Relaxed crystal structures

La4HgTe3 (Cmmm), relaxed in r2SCAN+rVV10:
{"group": "Cmmm", "cell": {"a": 9.323, "b": 12.946, "c": 4.468}, "sites": [["La", "4g", 0.2579, 0, 0], ["La", "4j", 0, 0.2536, 0.5], ["Hg", "2c", 0.5, 0, 0.5], ["Te", "2d", 0, 0, 0.5], ["Te", "4e", 0.25, 0.25, 0]]}

La4HgTe3 (Pm-3m), relaxed in r2SCAN+rVV10:
{"group": "Pm-3m", "cell": {"a": 6.457}, "sites": [["Hg", "1a", 0, 0, 0], ["Te", "3c", 0, 0.5, 0.5], ["La", "3d", 0.5, 0, 0], ["La", "1b", 0.5, 0.5, 0.5]]}

Y3HgTe2 (Immm), relaxed in r2SCAN+rVV10:
{"group": "Immm", "cell": {"a": 4.182, "b": 6.142, "c": 13.423}, "sites": [["Y", "2a", 0, 0, 0], ["Y", "4i", 0, 0, 0.3419], ["Hg", "2d", 0.5, 0, 0.5], ["Te", "4j", 0.5, 0, 0.1708]]}

YTe (Fm-3m), no spin, relaxed in r2SCAN+rVV10:
{"group": "Fm-3m", "cell": {"a": 6.145}, "sites": [["Y", "4a", 0, 0, 0], ["Te", "4b", 0.5, 0.5, 0.5]]}

PmHg2Te (Cmcm), relaxed in r2SCAN+rVV10:
{"group": "Cmcm", "cell": {"a": 4.405, "b": 22.518, "c": 4.358}, "sites": [["Pm", "4c", 0, 0.1608, 0.25], ["Hg", "4c", 0, 0.5545, 0.25], ["Hg", "4c", 0, 0.948, 0.25], ["Te", "4c", 0, 0.3057, 0.25]]}

Pd6HgTe2 (I4mm), relaxed in r2SCAN+rVV10:
{"group": "I4mm", "cell": {"a": 4.073, "c": 20.308}, "sites": [["Pd", "2a", 0, 0, 0], ["Pd", "2a", 0, 0, 0.3025], ["Pd", "4b", 0, 0.5, 0.0967], ["Pd", "4b", 0, 0.5, 0.403], ["Hg", "2a", 0, 0, 0.499], ["Te", "2a", 0, 0, 0.1761], ["Te", "2a", 0, 0, 0.8145]]}

Y7Hg2Te2 (Imm2), relaxed in r2SCAN+rVV10:
{"group": "Imm2", "cell": {"a": 4.225, "b": 15.359, "c": 9.738}, "sites": [["Y", "2a", 0, 0, 0], ["Y", "4d", 0, 0.1233, 0.4082], ["Y", "4d", 0, 0.3166, 0.619], ["Y", "4d", 0, 0.36, 0.2484], ["Hg", "4d", 0, 0.2354, 0.9208], ["Te", "2a", 0, 0, 0.6612], ["Te", "2b", 0, 0.5, 0.7587]]}

Pd6HgTe2 (I-4m2), relaxed in r2SCAN+rVV10:
{"group": "I-4m2", "cell": {"a": 4.124, "c": 20.666}, "sites": [["Pd", "2a", 0, 0, 0], ["Hg", "2b", 0, 0, 0.5], ["Pd", "4f", 0, 0.5, 0.0936], ["Pd", "4f", 0, 0.5, 0.9055], ["Pd", "2c", 0, 0.5, 0.25], ["Te", "4e", 0, 0, 0.1726]]}
